Relaxed point defects in ScAl3 (Pm-3m)

Each is one defect in a periodic cell, named by the atoms that it adds and removes. Nearby atoms may have rearranged, and its site needn't be the most stable one. Unless it was free, the lattice is the bulk crystal's, which may come from another functional.

One interstitial N atom (Al48NSc16), relaxed in r2SCAN with the lattice free:
65
Lattice="-8.1986 -8.179 0 0 8.179 8.179 16.3973 16.358 -16.358" pbc="T T T"
Al 10.255 12.272 -14.295
Al 12.293 14.317 -14.301
Al 6.156 6.149 -12.262
Al 10.255 10.244 -12.268
Sc 8.214 12.278 -12.262
Sc 12.296 12.278 -12.262
Al 10.255 14.311 -12.257
Al 14.355 18.406 -12.262
Sc 12.291 16.367 -12.236
Al 4.127 6.133 -10.228
Al 6.201 8.188 -10.234
Al 8.217 10.239 -10.223
Al 10.255 12.283 -10.229
Al 10.255 16.367 -10.184
Al 12.325 18.422 -10.228
Al 14.355 20.457 -10.212
Al 2.057 2.079 -8.173
Sc 4.092 4.125 -8.173
Sc 4.228 8.188 -8.173
Al 6.201 10.249 -8.173
Sc 8.22 12.304 -8.173
Al 10.255 14.356 -8.173
N 10.255 16.367 -8.173
Al 10.255 18.378 -8.173
Sc 12.291 20.43 -8.173
Al 10.255 16.367 -6.162
Al 0.019 2.06 -6.122
Al 2.057 4.104 -6.116
Al 4.127 6.133 -6.118
Al 6.201 8.188 -6.112
Al 4.127 10.243 -6.118
Al 6.156 12.278 -6.134
Al 8.185 14.312 -6.118
Al -2.043 -2.03 -4.083
Al 2.057 2.065 -4.078
Sc 0.015 4.099 -4.083
Sc 4.098 4.099 -4.083
Al 2.057 6.132 -4.089
Sc 4.092 8.188 -4.11
Al 6.156 10.227 -4.083
Sc 8.22 16.367 -4.11
Al -2.088 0.009 -2.055
Al 2.057 4.093 -2.05
Al 2.057 8.188 -2.064
Al -0.013 2.064 -2.049
Al 0.019 6.138 -2.044
Al 4.095 6.138 -2.044
Al 4.095 10.239 -2.044
Al 6.156 12.278 -2.033
Al -2.088 -2.052 0.006
Sc -0.114 0.009 0.006
Al -2.088 2.07 0.006
Sc 0.021 4.072 0.006
Al 2.057 6.118 0.006
Sc 0.037 8.188 0.006
Sc 4.076 8.188 0.006
Al 6.201 14.306 0.006
Al -2.043 4.099 2.045
Al -2.088 0.009 2.067
Al -0.013 2.064 2.061
Al 0.019 6.138 2.057
Al 2.057 8.188 2.076
Al 4.095 10.239 2.057
Sc 0.021 8.188 4.122
Al -0.013 6.133 6.13

One interstitial B atom (Al48BSc16), relaxed in r2SCAN with the lattice free:
65
Lattice="-8.233 -8.189 0 0 8.1889 8.1889 16.466 16.3779 -16.3779" pbc="T T T"
Al 10.298 12.272 -14.317
Al 12.342 14.334 -14.318
Sc 8.237 8.198 -12.292
Al 10.298 10.253 -12.297
Sc 8.249 12.292 -12.277
Sc 12.348 12.292 -12.277
Al 10.298 14.332 -12.257
Sc 12.36 16.387 -12.263
Al 6.228 8.198 -10.259
Al 4.172 6.131 -10.25
Al 8.254 10.251 -10.236
Al 10.298 12.312 -10.237
Al 12.405 18.454 -10.25
Al 2.065 2.072 -8.183
Sc 4.127 4.118 -8.183
Sc 4.285 8.198 -8.183
Al 6.228 10.275 -8.183
Sc 8.237 12.307 -8.183
Al 10.298 14.308 -8.183
B 10.298 16.387 -8.183
Sc 12.36 20.467 -8.183
Al 0.021 2.062 -6.13
Al 2.065 4.123 -6.128
Al 4.172 6.131 -6.116
Al 6.228 8.198 -6.106
Al 4.172 10.265 -6.116
Al 6.182 12.292 -6.129
Al 8.191 14.32 -6.116
Al 10.298 16.387 -6.104
Sc 0.004 0.009 -4.074
Al 2.065 2.064 -4.068
Sc 0.016 4.104 -4.088
Sc 4.115 4.104 -4.088
Al 2.065 6.143 -4.108
Sc 4.127 8.198 -4.103
Al 6.182 10.252 -4.088
Al 6.182 14.333 -4.088
Al -2.098 0.009 -2.07
Al -0.042 2.076 -2.061
Al 2.065 8.198 -2.057
Al 2.065 4.084 -2.048
Al 0.021 6.145 -2.047
Al 4.109 6.145 -2.047
Al 4.109 10.251 -2.047
Al 6.182 12.292 -2.048
Al -6.168 -6.101 0.006
Al -2.098 -2.068 0.006
Sc -0.155 0.009 0.006
Al -2.098 2.086 0.006
Sc 0.004 4.089 0.006
Al 2.065 6.135 0.006
Sc 0.021 8.198 0.006
Sc 4.109 8.198 0.006
Al 6.228 14.31 0.006
Al -2.098 0.009 2.083
Al -0.042 2.076 2.073
Al -2.051 4.104 2.06
Al 0.021 6.145 2.059
Al 2.065 8.198 2.069
Al 4.109 10.251 2.059
Al -2.051 2.063 4.101
Al -2.051 6.144 4.101
Al -6.168 0.009 6.116
Al -2.051 4.104 6.141
Al -0.042 6.131 6.128

One interstitial C atom (Al48CSc16), relaxed in r2SCAN with the lattice free:
65
Lattice="-8.2134 -8.1815 0 0 8.1815 8.1815 16.4268 16.363 -16.363" pbc="T T T"
Al 10.274 12.264 -14.3
Al 12.313 14.321 -14.305
Al 6.167 6.146 -12.266
Al 10.274 10.247 -12.283
Sc 8.229 12.281 -12.266
Sc 12.318 12.281 -12.266
Al 14.38 18.417 -12.266
Al 10.274 14.315 -12.249
Sc 12.318 16.372 -12.238
Al 4.153 6.125 -10.24
Al 6.217 8.191 -10.245
Al 8.234 10.242 -10.227
Al 10.274 12.298 -10.232
Al 10.274 16.372 -10.206
Al 12.367 18.437 -10.24
Al 14.38 20.463 -10.22
Al 2.06 2.08 -8.175
Sc 4.104 4.128 -8.175
Sc 4.233 8.191 -8.175
Al 6.217 10.26 -8.175
Sc 8.23 12.31 -8.175
Al 10.274 14.341 -8.175
C 10.274 16.372 -8.175
Al 10.274 18.403 -8.175
Sc 12.318 20.434 -8.175
Al 0.021 2.06 -6.124
Al 2.06 4.117 -6.119
Al 4.153 6.125 -6.11
Al 6.217 8.191 -6.106
Al 4.153 10.256 -6.11
Al 6.167 12.281 -6.131
Al 8.181 14.307 -6.11
Al 10.274 16.372 -6.145
Al -2.046 -2.036 -4.085
Al 2.06 2.066 -4.068
Sc 0.016 4.1 -4.085
Sc 4.105 4.1 -4.085
Al 2.06 6.134 -4.101
Sc 4.104 8.191 -4.113
Al 6.167 10.235 -4.085
Sc 8.23 16.372 -4.113
Al -2.097 0.009 -2.063
Al -0.033 2.074 -2.059
Al 2.06 4.083 -2.051
Al 2.06 8.191 -2.065
Al 0.021 6.139 -2.045
Al 4.099 6.139 -2.045
Al 4.099 10.242 -2.045
Al 6.167 12.281 -2.038
Al -2.097 -2.06 0.006
Sc -0.112 0.009 0.006
Al -2.097 2.078 0.006
Sc 0.016 4.071 0.006
Al 2.06 6.12 0.006
Sc 0.034 8.191 0.006
Sc 4.087 8.191 0.006
Al 6.217 14.303 0.006
Al -2.097 0.009 2.075
Al -0.033 2.074 2.071
Al -2.046 4.1 2.051
Al 0.021 6.139 2.058
Al 2.06 8.191 2.077
Al 4.099 10.242 2.058
Sc 0.016 8.191 4.125
Al -0.033 6.125 6.123

One interstitial Fe atom (Al48FeSc16, net moment 1.4 μB), relaxed in r2SCAN with the lattice free:
65
Lattice="-8.2079 -8.2079 0 0 8.2079 8.2079 16.4159 16.4159 -16.4159" pbc="T T T"
Sc 8.216 12.279 -12.347
Al 6.145 8.193 -10.276
Al 8.178 10.246 -10.261
Al 10.249 12.317 -10.261
Al 12.303 14.35 -10.276
Al 6.16 10.246 -8.243
Sc 8.2 12.296 -8.222
Al 10.249 14.335 -8.243
Sc 8.216 16.421 -8.205
Sc 12.282 16.421 -8.205
Sc 12.282 20.487 -8.205
Al 2.041 4.104 -6.172
Al 4.111 6.127 -6.172
Al 6.16 8.176 -6.172
Al 4.356 10.246 -6.172
Al 8.183 10.246 -6.172
Al 6.16 12.317 -6.172
Al 8.178 14.335 -6.172
Al 10.249 16.139 -6.172
Fe 10.249 18.454 -6.172
Al 2.041 6.127 -4.102
Sc 4.074 8.213 -4.139
Al 6.16 10.246 -4.102
Sc 8.2 12.296 -4.123
Al 6.145 14.35 -4.119
Sc 8.216 16.421 -4.139
Sc 12.282 20.487 -4.139
Al 10.249 18.454 -3.857
Al -2.063 -0.015 -2.068
Al -0.03 2.038 -2.084
Al 2.041 4.109 -2.084
Al 4.095 6.142 -2.068
Al 2.041 8.176 -2.053
Al 4.111 10.246 -2.053
Al 6.145 12.3 -2.068
Al 8.195 14.35 -2.068
Al -2.078 2.038 -0.035
Sc 0.008 4.071 0.003
Al 2.041 6.158 -0.035
Sc 4.09 8.197 -0.014
Al 2.041 10.246 -0.03
Sc 4.09 12.296 -0.014
Al 6.145 14.35 -0.018
Sc 8.2 16.405 -0.014
Al -6.167 -3.855 2.036
Al -4.097 -2.05 2.036
Al -2.078 -0.032 2.036
Al -4.102 2.038 2.036
Al -0.274 2.038 2.036
Al -2.078 4.109 2.036
Al -0.03 6.158 2.036
Al 2.041 8.181 2.036
Al -6.167 -2.05 4.106
Sc -4.118 -0.011 4.085
Al -2.078 2.038 4.106
Al -2.063 6.142 4.089
Sc -0.008 8.197 4.085
Al 2.041 10.246 4.101
Sc 4.09 12.296 4.085
Al -6.167 -0.032 6.124
Al -4.097 2.038 6.124
Al -2.063 4.092 6.14
Al -0.013 6.142 6.14
Al -6.167 2.038 7.929
Al -2.063 6.142 8.19

One interstitial He atom (Al48HeSc16), relaxed in r2SCAN with the lattice free:
65
Lattice="8.1984 0 8.1986 0 8.1984 8.1986 -16.3969 -16.3969 -16.3972" pbc="T T T"
Al -12.272 -14.334 -10.24
Al -14.331 -12.274 -10.24
Al -10.248 -14.334 -8.216
Sc -12.283 -12.285 -8.205
Al -14.331 -10.251 -8.216
Al -10.232 -10.235 -8.207
Al -10.248 -12.274 -6.156
Al -12.271 -10.25 -6.156
Al -8.193 -10.219 -6.156
Al -10.216 -8.195 -6.156
Sc -8.177 -12.29 -4.112
Al -10.232 -10.235 -4.105
Al -6.133 -10.219 -4.096
Sc -12.287 -8.179 -4.112
Sc -8.182 -8.185 -4.107
Al -10.217 -6.135 -4.096
Al -6.133 -6.135 -4.109
Al -8.184 -10.235 -2.057
Al -4.082 -10.235 -2.057
Al -10.233 -8.186 -2.057
Al -6.133 -8.196 -2.073
Al -8.194 -6.135 -2.073
Al -4.072 -6.135 -2.073
Al -10.233 -4.084 -2.057
Al -6.133 -4.074 -2.073
Al -6.133 -6.135 -0.177
Sc -8.177 -8.18 -0.002
Sc -4.088 -8.18 -0.002
Al -2.017 -6.135 -0.018
Sc -8.177 -4.091 -0.002
Sc -4.088 -4.091 -0.002
Al -6.133 -2.02 -0.018
Al -2.034 -2.036 -0.009
He -6.133 -6.135 2.042
Al -3.915 -6.135 2.041
Al 0.018 -6.135 2.043
Al -2.018 -4.075 2.042
Al -6.133 -3.918 2.041
Al 0.006 -2.052 2.042
Al -4.073 -2.02 2.042
Al -6.133 0.016 2.043
Al -2.05 0.003 2.042
Sc -4.089 -4.091 4.086
Sc 0.016 -4.086 4.092
Al 2.066 -2.051 4.103
Al -2.034 -2.036 4.094
Sc -4.083 0.014 4.092
Sc 0.022 0.019 4.086
Al -2.049 2.063 4.103
Al 2.066 2.063 4.258
Al 0.015 -2.035 6.142
Al 4.116 -2.035 6.142
Al -2.033 0.012 6.142
Al -2.033 4.114 6.142
Al 2.066 0.003 6.157
Al 0.006 2.063 6.157
Sc 0.017 0.014 8.192
Sc 4.114 0.014 8.192
Al 2.066 2.063 8.195
Sc 0.017 4.112 8.192
Al 4.113 2.063 10.242
Al 8.046 2.063 10.239
Al 2.066 4.11 10.242
Al 2.066 8.044 10.239
Sc 4.115 4.113 12.291

One interstitial O atom (Al48OSc16), relaxed in r2SCAN with the lattice free:
65
Lattice="-8.1992 -8.1992 -0.005 -0.005 8.1992 -8.1992 16.3933 16.3933 -16.3933" pbc="T T T"
Al 6.132 12.289 -18.456
Al 10.247 16.392 -18.463
Al 8.179 14.32 -18.434
Al 12.302 18.439 -18.443
Al 6.123 10.24 -16.428
Sc 8.186 12.285 -16.399
Sc 12.272 12.279 -16.393
Al 10.226 14.336 -16.394
Sc 12.281 16.384 -16.402
Al 2.036 8.195 -14.361
Al 6.143 8.193 -14.372
Al 4.084 10.24 -14.354
Al 8.07 10.281 -14.395
Al 6.123 12.314 -14.354
Al 8.186 14.358 -14.361
Al 10.227 12.324 -14.348
Al 12.273 14.336 -14.347
O 9.363 9.37 -13.484
Sc -0.041 4.167 -12.284
Al 6.114 6.121 -12.305
Al 2.041 6.159 -12.311
Sc 8.133 8.139 -12.253
Sc 4.094 8.196 -12.31
Al 6.143 10.258 -12.307
Sc 12.278 12.285 -12.306
Al 10.274 10.281 -12.19
Al -0.028 6.147 -10.261
Al 4.083 6.143 -10.257
Al 2.041 8.197 -10.273
Al 4.074 10.238 -10.251
Al 8.186 10.258 -10.264
Al -2.077 4.092 -10.248
Al 2.034 4.115 -10.249
Al 6.114 8.191 -10.235
Al -2.069 2.039 -8.199
Al 2.034 2.041 -8.209
Sc -0.02 4.094 -8.208
Sc 4.084 4.091 -8.205
Al 2.034 6.135 -8.229
Al 6.137 6.143 -8.203
Sc 4.079 8.197 -8.2
Sc 8.19 8.196 -8.215
Al -6.124 -0.118 -6.201
Al -2.047 -0.002 -6.167
Al -4.081 2.04 -6.154
Al -0.011 2.048 -6.162
Al -2.069 4.085 -6.153
Al 2.034 4.095 -6.155
Al 4.108 6.135 -6.155
Al -0.013 6.155 -6.173
Al -2.059 -2.052 -4.098
Al -6.146 -2.044 -4.113
Sc -4.039 -0.029 -4.085
Sc -0.01 -0.003 -4.111
Al 2.041 2.048 -4.11
Al -2.047 2.053 -4.112
Sc -0.009 4.106 -4.111
Sc 4.087 4.094 -4.1
Al -6.167 -4.114 -2.056
Al -2.059 -0.016 -2.062
Al -0.008 2.053 -2.073
Al -4.113 -2.065 -2.049
Sc -0.036 -0.029 -0.082
Al -6.166 -6.159 -0.044
Al -2.072 -2.065 -0.007

One interstitial F atom (Al48FSc16), relaxed in r2SCAN with the lattice free:
65
Lattice="-0.0081 -8.2023 -8.2023 -8.2022 8.2023 -0.0081 16.3964 -16.3964 -16.3964" pbc="T T T"
Al 16.361 -22.559 -22.562
Al 14.335 -20.51 -22.555
Al 12.278 -18.435 -22.546
Al 10.137 -16.609 -22.466
Al 14.338 -18.455 -20.507
Sc 12.298 -16.415 -20.451
Al 10.241 -14.357 -20.489
Al 16.388 -18.455 -18.458
Al 8.192 -14.35 -18.462
Al 6.136 -12.302 -18.466
Al 10.234 -12.308 -18.462
Al 12.29 -18.445 -18.448
Al 10.225 -16.393 -18.439
Al 14.328 -16.406 -18.448
Al 12.277 -14.341 -18.439
Sc 12.278 -16.394 -16.397
Sc 16.331 -16.415 -16.418
Al 10.227 -14.343 -16.4
Al 14.32 -14.341 -16.396
Sc 8.181 -12.297 -16.411
Sc 12.28 -12.285 -16.399
Sc 4.096 -12.245 -16.426
Al 6.126 -10.242 -16.417
Al 10.224 -10.233 -16.405
Al 8.169 -14.351 -14.354
Al 10.234 -12.286 -14.354
Al 4.075 -10.234 -14.352
Al 2.024 -8.195 -14.354
Al 6.118 -8.191 -14.352
Al 12.281 -14.343 -14.346
Al 6.151 -12.258 -14.348
Al 8.142 -10.267 -14.348
Sc 8.185 -12.301 -12.304
Sc 12.292 -12.297 -12.3
Al 10.229 -10.267 -12.261
Al 6.132 -10.248 -12.308
Sc 4.078 -8.194 -12.296
Sc 8.177 -8.199 -12.296
Al -2.051 -6.143 -12.269
Al 2.032 -6.148 -12.297
Al 6.141 -6.148 -12.319
Al 4.086 -10.27 -10.273
Al 8.189 -10.248 -10.251
Al 6.154 -8.202 -10.273
Al -0.06 -6.143 -10.278
Al -2.07 -4.103 -10.259
Al 2.027 -4.056 -10.278
Al 2.022 -8.2 -10.244
Al 4.084 -6.138 -10.244
Al 1.943 -6.059 -8.418
Sc 4.165 -8.281 -8.284
Sc 8.176 -8.194 -8.197
Al 6.124 -6.138 -8.203
Sc -0.025 -4.091 -8.21
Al -2.048 -2.068 -8.213
Al 2.031 -2.032 -8.202
F 2.892 -7.008 -7.011
Al 2.047 -4.081 -6.166
Al -0.003 -2.055 -6.159
Al 4.299 -6.059 -6.062
Al -2.078 0.002 -6.149
Sc -0.004 -4.112 -4.115
Sc 4.091 -4.091 -4.094
Al 2.04 -2.055 -4.117
Sc -0.013 -0.004 -4.106
